Relaxed surfaces of Fe2Co2Al (R-3m)

Miller indices refer to the conventional cell with roughly a = 4.0 Å, c = 24.8 Å. A slab's termination, or an adsorbate's site, needn't be the most stable one. Unless it was free, the lattice is the bulk crystal's, which may come from another functional.

A (1 0 -1 10) slab (10 Al, 20 Co and 20 Fe atoms, net moment 77.5 μB), relaxed in RPBE:
50
Lattice="4.0508 0 0 0 14.3684 0 0 0 22.3271" pbc="T T F"
Al 2.025 2.957 6.954
Al 2.025 8.666 6.984
Fe 0 12.996 7.02
Fe 2.025 0.096 7.099
Co 0 4.372 7.131
Fe 2.025 5.793 7.146
Co 0 1.476 7.185
Co 0 7.24 7.157
Co 0 10.097 7.163
Fe 2.025 11.501 7.153
Fe 0 0.017 9.127
Fe 2.025 1.49 9.1
Fe 0 2.942 9.099
Co 2.025 4.331 9.138
Al 0 5.796 9.136
Co 2.025 7.236 9.104
Fe 0 8.644 9.122
Co 2.025 10.074 9.13
Al 0 11.524 9.145
Co 2.025 12.983 9.083
Co 0 1.468 11.122
Fe 2.025 5.779 11.145
Al 2.025 0.012 11.169
Fe 2.025 2.879 11.182
Fe 0 4.329 11.164
Co 0 7.19 11.205
Al 2.025 8.647 11.158
Co 0 10.086 11.159
Fe 2.025 11.513 11.164
Co 0 12.941 11.168
Fe 0 0.015 13.205
Co 2.025 1.422 13.223
Al 0 2.862 13.191
Co 2.025 4.327 13.189
Fe 0 5.716 13.228
Fe 2.025 7.168 13.228
Fe 0 8.642 13.201
Co 2.025 10.044 13.244
Al 0 11.503 13.183
Co 2.025 12.953 13.197
Co 0 7.182 15.142
Co 0 1.418 15.17
Fe 2.025 2.865 15.181
Co 0 4.286 15.196
Fe 2.025 8.562 15.228
Fe 2.025 11.525 15.174
Co 0 12.93 15.164
Fe 0 10.031 15.308
Al 2.025 14.361 15.343
Al 2.025 5.701 15.373

A (1 0 -1 10) slab with H added as an adsorbate (20 Al, 40 Co, 40 Fe and 1 H atoms, net moment 153.9 μB), relaxed in RPBE with the first 60 atoms held:
101
Lattice="8.1017 0 0 0 14.3684 0 0 0 22.3271" pbc="T T F"
Al 2.025 2.957 5.704
Al 6.076 2.957 5.704
Al 2.025 8.666 5.734
Al 6.076 8.666 5.734
Fe 2.025 0.096 5.849
Fe 6.076 0.096 5.849
Fe 0 12.996 5.77
Fe 4.051 12.996 5.77
Co 0 1.476 5.935
Co 4.051 1.476 5.935
Co 0 4.372 5.881
Co 4.051 4.372 5.881
Fe 2.025 5.793 5.896
Fe 6.076 5.793 5.896
Co 0 7.24 5.907
Co 4.051 7.24 5.907
Co 0 10.097 5.913
Co 4.051 10.097 5.913
Fe 2.025 11.501 5.903
Fe 6.076 11.501 5.903
Fe 2.025 1.49 7.85
Fe 6.076 1.49 7.85
Fe 0 2.942 7.849
Fe 4.051 2.942 7.849
Co 2.025 12.983 7.833
Co 6.076 12.983 7.833
Fe 0 0.017 7.877
Fe 4.051 0.017 7.877
Co 2.025 4.331 7.888
Co 6.076 4.331 7.888
Al 0 5.796 7.886
Al 4.051 5.796 7.886
Co 2.025 7.236 7.854
Co 6.076 7.236 7.854
Fe 0 8.644 7.872
Fe 4.051 8.644 7.872
Co 2.025 10.074 7.88
Co 6.076 10.074 7.88
Al 0 11.524 7.895
Al 4.051 11.524 7.895
Al 2.025 0.012 9.919
Al 6.076 0.012 9.919
Co 0 1.468 9.872
Co 4.051 1.468 9.872
Fe 2.025 2.879 9.932
Fe 6.076 2.879 9.932
Fe 0 4.329 9.914
Fe 4.051 4.329 9.914
Fe 2.025 5.779 9.895
Fe 6.076 5.779 9.895
Al 2.025 8.647 9.908
Al 6.076 8.647 9.908
Co 0 10.086 9.909
Co 4.051 10.086 9.909
Fe 2.025 11.513 9.914
Fe 6.076 11.513 9.914
Co 0 12.941 9.918
Co 4.051 12.941 9.918
Co 0 7.19 9.955
Co 4.051 7.19 9.955
Al 0.001 2.861 11.93
Al 4.055 2.864 11.943
Co 2.025 4.325 11.937
Co 6.076 4.324 11.937
Al 0 11.502 11.934
Al 4.051 11.504 11.934
Co 2.024 12.955 11.946
Co 6.078 12.956 11.947
Fe 0 0.021 11.958
Fe 4.052 0.015 11.953
Co 2.026 1.425 11.971
Co 6.076 1.426 11.97
Fe 0.001 5.712 11.979
Fe 4.052 5.717 11.974
Fe 2.025 7.168 11.974
Fe 6.078 7.166 11.976
Fe 0.001 8.641 11.955
Fe 4.051 8.639 11.954
Co 2.027 10.044 11.995
Co 6.076 10.044 11.994
Co 0.002 1.444 13.926
Co 4.05 1.418 13.916
Fe 2.056 2.866 13.945
Co 0.003 4.261 13.942
Co 4.052 4.291 13.941
Co 0.002 7.169 13.889
Co 4.054 7.171 13.893
Fe 2.029 11.528 13.92
Fe 6.079 11.527 13.92
Co 0.002 12.938 13.911
Co 4.054 12.94 13.911
Fe 6.063 2.865 13.966
Fe 2.029 8.557 13.976
Fe 6.077 8.557 13.975
Al 2.018 0.001 14.089
Al 6.086 0.006 14.09
Al 2.017 5.694 14.117
Al 6.088 5.688 14.121
Fe 0.002 10.027 14.057
Fe 4.053 10.029 14.057
H 7.727 2.849 14.878

A (1 0 -1 10) slab with H added as an adsorbate (20 Al, 40 Co, 40 Fe and 1 H atoms, net moment 153.9 μB), relaxed in RPBE with the first 60 atoms held:
101
Lattice="8.1017 0 0 0 14.3684 0 0 0 22.3271" pbc="T T F"
Al 2.025 2.957 5.704
Al 6.076 2.957 5.704
Al 2.025 8.666 5.734
Al 6.076 8.666 5.734
Fe 2.025 0.096 5.849
Fe 6.076 0.096 5.849
Fe 0 12.996 5.77
Fe 4.051 12.996 5.77
Co 0 1.476 5.935
Co 4.051 1.476 5.935
Co 0 4.372 5.881
Co 4.051 4.372 5.881
Fe 2.025 5.793 5.896
Fe 6.076 5.793 5.896
Co 0 7.24 5.907
Co 4.051 7.24 5.907
Co 0 10.097 5.913
Co 4.051 10.097 5.913
Fe 2.025 11.501 5.903
Fe 6.076 11.501 5.903
Fe 2.025 1.49 7.85
Fe 6.076 1.49 7.85
Fe 0 2.942 7.849
Fe 4.051 2.942 7.849
Co 2.025 12.983 7.833
Co 6.076 12.983 7.833
Fe 0 0.017 7.877
Fe 4.051 0.017 7.877
Co 2.025 4.331 7.888
Co 6.076 4.331 7.888
Al 0 5.796 7.886
Al 4.051 5.796 7.886
Co 2.025 7.236 7.854
Co 6.076 7.236 7.854
Fe 0 8.644 7.872
Fe 4.051 8.644 7.872
Co 2.025 10.074 7.88
Co 6.076 10.074 7.88
Al 0 11.524 7.895
Al 4.051 11.524 7.895
Al 2.025 0.012 9.919
Al 6.076 0.012 9.919
Co 0 1.468 9.872
Co 4.051 1.468 9.872
Fe 2.025 2.879 9.932
Fe 6.076 2.879 9.932
Fe 0 4.329 9.914
Fe 4.051 4.329 9.914
Fe 2.025 5.779 9.895
Fe 6.076 5.779 9.895
Al 2.025 8.647 9.908
Al 6.076 8.647 9.908
Co 0 10.086 9.909
Co 4.051 10.086 9.909
Fe 2.025 11.513 9.914
Fe 6.076 11.513 9.914
Co 0 12.941 9.918
Co 4.051 12.941 9.918
Co 0 7.19 9.955
Co 4.051 7.19 9.955
Al 0.001 2.864 11.94
Al 4.052 2.861 11.942
Co 2.027 4.326 11.938
Co 6.076 4.326 11.938
Al 0 11.505 11.923
Al 4.048 11.502 11.936
Co 2.028 12.952 11.943
Co 6.077 12.953 11.945
Fe 0 0.009 11.963
Fe 4.051 0.017 11.954
Co 2.023 1.421 11.972
Co 6.08 1.422 11.972
Fe 0.001 5.717 11.981
Fe 4.052 5.716 11.978
Fe 2.025 7.17 11.977
Fe 6.078 7.169 11.976
Fe 0.001 8.647 11.957
Fe 4.051 8.638 11.951
Co 2.028 10.045 11.991
Co 6.076 10.044 11.993
Co 0 1.428 13.919
Co 4.05 1.41 13.919
Fe 2.029 2.866 13.931
Fe 6.072 2.866 13.932
Co 0.002 4.282 13.945
Co 4.051 4.288 13.946
Co -0.001 7.19 13.893
Co 4.053 7.179 13.893
Fe 2.033 11.515 13.946
Fe 6.048 11.516 13.925
Co 4.052 12.935 13.907
Co 8.1 12.909 13.912
Fe 2.029 8.558 13.979
Fe 6.078 8.558 13.979
Fe 4.05 10.025 14.048
Al 2.023 5.703 14.12
Al 6.081 5.702 14.119
Fe 0.01 10.04 14.055
Al 2.014 14.351 14.087
Al 6.088 14.355 14.088
H 0.447 11.578 14.914

A (1 0 -1 10) slab with H added as an adsorbate (20 Al, 40 Co, 40 Fe and 1 H atoms, net moment 154 μB), relaxed in RPBE with the first 60 atoms held:
101
Lattice="8.1017 0 0 0 14.3684 0 0 0 22.3271" pbc="T T F"
Al 2.025 2.957 5.704
Al 6.076 2.957 5.704
Al 2.025 8.666 5.734
Al 6.076 8.666 5.734
Fe 2.025 0.096 5.849
Fe 6.076 0.096 5.849
Fe 0 12.996 5.77
Fe 4.051 12.996 5.77
Co 0 1.476 5.935
Co 4.051 1.476 5.935
Co 0 4.372 5.881
Co 4.051 4.372 5.881
Fe 2.025 5.793 5.896
Fe 6.076 5.793 5.896
Co 0 7.24 5.907
Co 4.051 7.24 5.907
Co 0 10.097 5.913
Co 4.051 10.097 5.913
Fe 2.025 11.501 5.903
Fe 6.076 11.501 5.903
Fe 2.025 1.49 7.85
Fe 6.076 1.49 7.85
Fe 0 2.942 7.849
Fe 4.051 2.942 7.849
Co 2.025 12.983 7.833
Co 6.076 12.983 7.833
Fe 0 0.017 7.877
Fe 4.051 0.017 7.877
Co 2.025 4.331 7.888
Co 6.076 4.331 7.888
Al 0 5.796 7.886
Al 4.051 5.796 7.886
Co 2.025 7.236 7.854
Co 6.076 7.236 7.854
Fe 0 8.644 7.872
Fe 4.051 8.644 7.872
Co 2.025 10.074 7.88
Co 6.076 10.074 7.88
Al 0 11.524 7.895
Al 4.051 11.524 7.895
Al 2.025 0.012 9.919
Al 6.076 0.012 9.919
Co 0 1.468 9.872
Co 4.051 1.468 9.872
Fe 2.025 2.879 9.932
Fe 6.076 2.879 9.932
Fe 0 4.329 9.914
Fe 4.051 4.329 9.914
Fe 2.025 5.779 9.895
Fe 6.076 5.779 9.895
Al 2.025 8.647 9.908
Al 6.076 8.647 9.908
Co 0 10.086 9.909
Co 4.051 10.086 9.909
Fe 2.025 11.513 9.914
Fe 6.076 11.513 9.914
Co 0 12.941 9.918
Co 4.051 12.941 9.918
Co 0 7.19 9.955
Co 4.051 7.19 9.955
Al 4.049 2.864 11.941
Al 8.101 2.864 11.941
Co 2.024 4.329 11.94
Co 6.075 4.328 11.938
Fe 8.099 8.642 11.944
Al 4.049 11.502 11.935
Al 8.099 11.504 11.933
Co 6.075 12.955 11.944
Fe 0 0.014 11.959
Fe 4.049 0.016 11.957
Co 2.024 1.422 11.974
Co 6.075 1.424 11.971
Fe 0 5.719 11.978
Fe 4.047 5.719 11.978
Fe 2.025 7.181 11.988
Fe 6.074 7.169 11.975
Fe 4.049 8.644 11.951
Co 2.026 10.045 11.979
Co 6.075 10.043 11.998
Co 2.024 12.942 11.96
Co 4.044 1.422 13.92
Co 8.099 1.422 13.921
Fe 2.022 2.868 13.933
Fe 6.073 2.868 13.932
Co 4.045 4.288 13.945
Co 8.099 4.289 13.945
Co 4.044 7.188 13.89
Co 8.094 7.184 13.889
Fe 2.019 11.51 13.942
Fe 6.075 11.53 13.92
Co 4.044 12.926 13.912
Co 8.093 12.934 13.912
Fe 2.018 8.573 14
Fe 6.077 8.554 13.976
Fe 8.093 10.023 14.035
Al 2.022 5.712 14.124
Al 6.071 5.704 14.117
Fe 4.074 10.028 14.055
Al 2.022 14.355 14.093
Al 6.069 14.364 14.085
H 1.519 10.064 14.943

A (1 0 -1 10) slab with CH3 added as an adsorbate (20 Al, 1 C, 40 Co, 40 Fe and 3 H atoms, net moment 153.7 μB), relaxed in RPBE with the first 60 atoms held:
104
Lattice="8.1017 0 0 0 14.3684 0 0 0 22.3271" pbc="T T F"
Al 2.025 2.957 5.704
Al 6.076 2.957 5.704
Al 2.025 8.666 5.734
Al 6.076 8.666 5.734
Fe 2.025 0.096 5.849
Fe 6.076 0.096 5.849
Fe 0 12.996 5.77
Fe 4.051 12.996 5.77
Co 0 1.476 5.935
Co 4.051 1.476 5.935
Co 0 4.372 5.881
Co 4.051 4.372 5.881
Fe 2.025 5.793 5.896
Fe 6.076 5.793 5.896
Co 0 7.24 5.907
Co 4.051 7.24 5.907
Co 0 10.097 5.913
Co 4.051 10.097 5.913
Fe 2.025 11.501 5.903
Fe 6.076 11.501 5.903
Fe 2.025 1.49 7.85
Fe 6.076 1.49 7.85
Fe 0 2.942 7.849
Fe 4.051 2.942 7.849
Co 2.025 12.983 7.833
Co 6.076 12.983 7.833
Fe 0 0.017 7.877
Fe 4.051 0.017 7.877
Co 2.025 4.331 7.888
Co 6.076 4.331 7.888
Al 0 5.796 7.886
Al 4.051 5.796 7.886
Co 2.025 7.236 7.854
Co 6.076 7.236 7.854
Fe 0 8.644 7.872
Fe 4.051 8.644 7.872
Co 2.025 10.074 7.88
Co 6.076 10.074 7.88
Al 0 11.524 7.895
Al 4.051 11.524 7.895
Al 2.025 0.012 9.919
Al 6.076 0.012 9.919
Co 0 1.468 9.872
Co 4.051 1.468 9.872
Fe 2.025 2.879 9.932
Fe 6.076 2.879 9.932
Fe 0 4.329 9.914
Fe 4.051 4.329 9.914
Fe 2.025 5.779 9.895
Fe 6.076 5.779 9.895
Al 2.025 8.647 9.908
Al 6.076 8.647 9.908
Co 0 10.086 9.909
Co 4.051 10.086 9.909
Fe 2.025 11.513 9.914
Fe 6.076 11.513 9.914
Co 0 12.941 9.918
Co 4.051 12.941 9.918
Co 0 7.19 9.955
Co 4.051 7.19 9.955
Al 0.003 2.864 11.939
Al 4.052 2.863 11.941
Co 2.027 4.327 11.938
Co 6.078 4.328 11.937
Fe 4.055 8.634 11.943
Al 0.003 11.505 11.941
Al 4.066 11.502 11.932
Co 6.084 12.947 11.947
Co 2.026 12.953 11.943
Fe 0.003 0.002 11.976
Fe 4.057 0.019 11.95
Co 2.025 1.422 11.971
Co 6.083 1.426 11.968
Fe 0.002 5.717 11.98
Fe 4.052 5.717 11.976
Fe 2.024 7.17 11.976
Fe 6.081 7.168 11.973
Fe 0.003 8.652 11.958
Co 2.031 10.043 11.99
Co 6.078 10.046 11.988
Co 0.004 1.439 13.925
Co 4.052 1.414 13.917
Fe 2.034 2.87 13.931
Fe 6.075 2.873 13.929
Co 0.001 4.284 13.944
Co 4.054 4.293 13.944
Co 0.004 7.193 13.892
Co 4.049 7.184 13.889
Fe 2.089 11.512 13.904
Co 4.061 12.936 13.897
Fe 2.02 8.564 13.978
Fe 6.077 8.556 13.965
Fe 4.055 10.016 14.035
Fe 6.071 11.496 13.97
Co 0.011 12.892 13.96
Al 2.023 5.706 14.119
Al 6.081 5.707 14.119
Fe 8.084 10.05 14.067
Al 2.02 14.354 14.073
Al 6.09 14.361 14.056
C 7.558 11.539 15.604
H 0.017 12.483 15.879
H 0.046 10.732 16.098
H 6.601 11.594 16.162

A (1 0 -1 10) slab with CH3 added as an adsorbate (20 Al, 1 C, 40 Co, 40 Fe and 3 H atoms, net moment 153.8 μB), relaxed in RPBE with the first 60 atoms held:
104
Lattice="8.1017 0 0 0 14.3684 0 0 0 22.3271" pbc="T T F"
Al 2.025 2.957 5.704
Al 6.076 2.957 5.704
Al 2.025 8.666 5.734
Al 6.076 8.666 5.734
Fe 2.025 0.096 5.849
Fe 6.076 0.096 5.849
Fe 0 12.996 5.77
Fe 4.051 12.996 5.77
Co 0 1.476 5.935
Co 4.051 1.476 5.935
Co 0 4.372 5.881
Co 4.051 4.372 5.881
Fe 2.025 5.793 5.896
Fe 6.076 5.793 5.896
Co 0 7.24 5.907
Co 4.051 7.24 5.907
Co 0 10.097 5.913
Co 4.051 10.097 5.913
Fe 2.025 11.501 5.903
Fe 6.076 11.501 5.903
Fe 2.025 1.49 7.85
Fe 6.076 1.49 7.85
Fe 0 2.942 7.849
Fe 4.051 2.942 7.849
Co 2.025 12.983 7.833
Co 6.076 12.983 7.833
Fe 0 0.017 7.877
Fe 4.051 0.017 7.877
Co 2.025 4.331 7.888
Co 6.076 4.331 7.888
Al 0 5.796 7.886
Al 4.051 5.796 7.886
Co 2.025 7.236 7.854
Co 6.076 7.236 7.854
Fe 0 8.644 7.872
Fe 4.051 8.644 7.872
Co 2.025 10.074 7.88
Co 6.076 10.074 7.88
Al 0 11.524 7.895
Al 4.051 11.524 7.895
Al 2.025 0.012 9.919
Al 6.076 0.012 9.919
Co 0 1.468 9.872
Co 4.051 1.468 9.872
Fe 2.025 2.879 9.932
Fe 6.076 2.879 9.932
Fe 0 4.329 9.914
Fe 4.051 4.329 9.914
Fe 2.025 5.779 9.895
Fe 6.076 5.779 9.895
Al 2.025 8.647 9.908
Al 6.076 8.647 9.908
Co 0 10.086 9.909
Co 4.051 10.086 9.909
Fe 2.025 11.513 9.914
Fe 6.076 11.513 9.914
Co 0 12.941 9.918
Co 4.051 12.941 9.918
Co 0 7.19 9.955
Co 4.051 7.19 9.955
Fe 4.047 0.012 11.946
Al 4.038 2.864 11.94
Al 8.101 2.862 11.95
Co 2.021 4.322 11.939
Co 6.079 4.326 11.939
Al 4.051 11.504 11.933
Al 8.1 11.5 11.931
Co 2.022 12.951 11.942
Co 6.078 12.954 11.944
Fe 8.1 0.025 11.974
Co 2.022 1.427 11.971
Co 6.078 1.423 11.97
Fe 4.047 5.722 11.967
Fe 8.099 5.707 11.996
Fe 2.021 7.17 11.97
Fe 6.078 7.169 11.972
Fe 4.05 8.638 11.951
Fe 8.1 8.642 11.953
Co 2.026 10.045 11.989
Co 6.073 10.044 11.991
Co 4.047 1.4 13.906
Fe 5.999 2.865 13.916
Co 4.046 4.308 13.93
Co 4.052 7.174 13.892
Co 8.1 7.187 13.894
Fe 2.027 11.518 13.917
Fe 6.071 11.523 13.919
Co 4.052 12.939 13.91
Co 8.1 12.917 13.914
Co 8.101 1.479 13.973
Fe 2.057 2.863 13.984
Co 8.097 4.225 13.996
Fe 2.027 8.563 13.97
Fe 6.072 8.56 13.974
Al 2.007 5.702 14.09
Al 6.093 5.696 14.104
Fe 4.05 10.028 14.055
Fe 8.1 10.028 14.054
Al 2.009 14.36 14.06
Al 6.094 14.367 14.076
C 0.561 2.841 15.585
H 8.088 1.946 15.946
H 8.079 3.724 15.96
H 1.509 2.84 16.16

A (1 0 -1 10) slab with CH3 added as an adsorbate (20 Al, 1 C, 40 Co, 40 Fe and 3 H atoms, net moment 153.8 μB), relaxed in RPBE with the first 60 atoms held:
104
Lattice="8.1017 0 0 0 14.3684 0 0 0 22.3271" pbc="T T F"
Al 2.025 2.957 5.704
Al 6.076 2.957 5.704
Al 2.025 8.666 5.734
Al 6.076 8.666 5.734
Fe 2.025 0.096 5.849
Fe 6.076 0.096 5.849
Fe 0 12.996 5.77
Fe 4.051 12.996 5.77
Co 0 1.476 5.935
Co 4.051 1.476 5.935
Co 0 4.372 5.881
Co 4.051 4.372 5.881
Fe 2.025 5.793 5.896
Fe 6.076 5.793 5.896
Co 0 7.24 5.907
Co 4.051 7.24 5.907
Co 0 10.097 5.913
Co 4.051 10.097 5.913
Fe 2.025 11.501 5.903
Fe 6.076 11.501 5.903
Fe 2.025 1.49 7.85
Fe 6.076 1.49 7.85
Fe 0 2.942 7.849
Fe 4.051 2.942 7.849
Co 2.025 12.983 7.833
Co 6.076 12.983 7.833
Fe 0 0.017 7.877
Fe 4.051 0.017 7.877
Co 2.025 4.331 7.888
Co 6.076 4.331 7.888
Al 0 5.796 7.886
Al 4.051 5.796 7.886
Co 2.025 7.236 7.854
Co 6.076 7.236 7.854
Fe 0 8.644 7.872
Fe 4.051 8.644 7.872
Co 2.025 10.074 7.88
Co 6.076 10.074 7.88
Al 0 11.524 7.895
Al 4.051 11.524 7.895
Al 2.025 0.012 9.919
Al 6.076 0.012 9.919
Co 0 1.468 9.872
Co 4.051 1.468 9.872
Fe 2.025 2.879 9.932
Fe 6.076 2.879 9.932
Fe 0 4.329 9.914
Fe 4.051 4.329 9.914
Fe 2.025 5.779 9.895
Fe 6.076 5.779 9.895
Al 2.025 8.647 9.908
Al 6.076 8.647 9.908
Co 0 10.086 9.909
Co 4.051 10.086 9.909
Fe 2.025 11.513 9.914
Fe 6.076 11.513 9.914
Co 0 12.941 9.918
Co 4.051 12.941 9.918
Co 0 7.19 9.955
Co 4.051 7.19 9.955
Al 0.002 2.864 11.94
Al 4.054 2.864 11.941
Co 2.027 4.328 11.939
Co 6.079 4.328 11.937
Fe 0.005 8.642 11.948
Fe 4.051 8.642 11.944
Al 0.005 11.505 11.932
Al 4.053 11.501 11.935
Co 6.078 12.957 11.941
Fe 0.004 0.014 11.958
Fe 4.051 0.016 11.954
Co 2.027 1.424 11.971
Co 6.079 1.425 11.97
Fe 0.006 5.72 11.98
Fe 4.05 5.717 11.974
Fe 2.026 7.182 11.987
Fe 6.079 7.167 11.972
Co 2.028 10.045 11.995
Co 6.076 10.044 11.996
Co 2.027 12.939 11.961
Co 0.008 1.425 13.92
Co 4.055 1.421 13.92
Fe 2.033 2.867 13.931
Fe 6.08 2.867 13.932
Co 0.008 4.284 13.944
Co 4.055 4.291 13.945
Co 0.007 7.199 13.891
Co 4.064 7.174 13.879
Fe 6.077 11.536 13.91
Co 0.007 12.921 13.915
Co 4.068 12.949 13.9
Fe 2.042 8.58 14.016
Fe 6.074 8.55 13.966
Fe 8.059 10.027 14.034
Fe 2.041 11.505 13.963
Al 6.09 0.001 14.086
Al 2.027 5.713 14.115
Al 6.089 5.701 14.117
Fe 4.046 10.025 14.054
Al 2.028 14.356 14.083
C 2.642 10.074 15.679
H 2.084 10.972 16.039
H 2.042 9.212 16.062
H 3.582 10.06 16.268

A (1 0 -1 10) slab (20 Al, 40 Co and 40 Fe atoms, net moment 154.4 μB), relaxed in RPBE with the first 60 atoms held:
100
Lattice="8.1017 0 0 0 14.3684 0 0 0 22.3271" pbc="T T F"
Al 2.025 2.957 5.704
Al 6.076 2.957 5.704
Al 2.025 8.666 5.734
Al 6.076 8.666 5.734
Fe 2.025 0.096 5.849
Fe 6.076 0.096 5.849
Fe 0 12.996 5.77
Fe 4.051 12.996 5.77
Co 0 1.476 5.935
Co 4.051 1.476 5.935
Co 0 4.372 5.881
Co 4.051 4.372 5.881
Fe 2.025 5.793 5.896
Fe 6.076 5.793 5.896
Co 0 7.24 5.907
Co 4.051 7.24 5.907
Co 0 10.097 5.913
Co 4.051 10.097 5.913
Fe 2.025 11.501 5.903
Fe 6.076 11.501 5.903
Fe 2.025 1.49 7.85
Fe 6.076 1.49 7.85
Fe 0 2.942 7.849
Fe 4.051 2.942 7.849
Co 2.025 12.983 7.833
Co 6.076 12.983 7.833
Fe 0 0.017 7.877
Fe 4.051 0.017 7.877
Co 2.025 4.331 7.888
Co 6.076 4.331 7.888
Al 0 5.796 7.886
Al 4.051 5.796 7.886
Co 2.025 7.236 7.854
Co 6.076 7.236 7.854
Fe 0 8.644 7.872
Fe 4.051 8.644 7.872
Co 2.025 10.074 7.88
Co 6.076 10.074 7.88
Al 0 11.524 7.895
Al 4.051 11.524 7.895
Al 2.025 0.012 9.919
Al 6.076 0.012 9.919
Co 0 1.468 9.872
Co 4.051 1.468 9.872
Fe 2.025 2.879 9.932
Fe 6.076 2.879 9.932
Fe 0 4.329 9.914
Fe 4.051 4.329 9.914
Fe 2.025 5.779 9.895
Fe 6.076 5.779 9.895
Al 2.025 8.647 9.908
Al 6.076 8.647 9.908
Co 0 10.086 9.909
Co 4.051 10.086 9.909
Fe 2.025 11.513 9.914
Fe 6.076 11.513 9.914
Co 0 12.941 9.918
Co 4.051 12.941 9.918
Co 0 7.19 9.955
Co 4.051 7.19 9.955
Al -0.001 2.863 11.941
Al 4.05 2.863 11.941
Co 2.025 4.326 11.938
Co 6.076 4.326 11.939
Al -0.001 11.503 11.932
Al 4.05 11.504 11.933
Co 2.025 12.954 11.947
Co 6.076 12.954 11.947
Fe 0 0.016 11.957
Fe 4.05 0.016 11.957
Co 2.025 1.423 11.972
Co 6.076 1.423 11.972
Fe 4.05 5.716 11.978
Fe 8.101 5.716 11.979
Fe 2.025 7.168 11.977
Fe 6.076 7.168 11.977
Fe 4.05 8.641 11.952
Fe 8.101 8.642 11.952
Co 2.025 10.044 11.995
Co 6.076 10.044 11.995
Co 4.049 1.42 13.922
Co 8.1 1.422 13.921
Fe 2.025 2.866 13.933
Fe 6.074 2.866 13.933
Co 4.05 4.286 13.946
Co 8.1 4.284 13.946
Co 4.049 7.182 13.893
Co 8.1 7.183 13.892
Fe 2.023 11.526 13.923
Fe 6.075 11.525 13.923
Co 4.048 12.93 13.915
Co 8.099 12.928 13.911
Fe 2.024 8.563 13.978
Fe 6.075 8.563 13.979
Al 2.023 5.702 14.121
Al 6.076 5.702 14.121
Fe 4.049 10.029 14.058
Fe 8.101 10.031 14.056
Al 2.022 14.362 14.091
Al 6.077 14.362 14.091
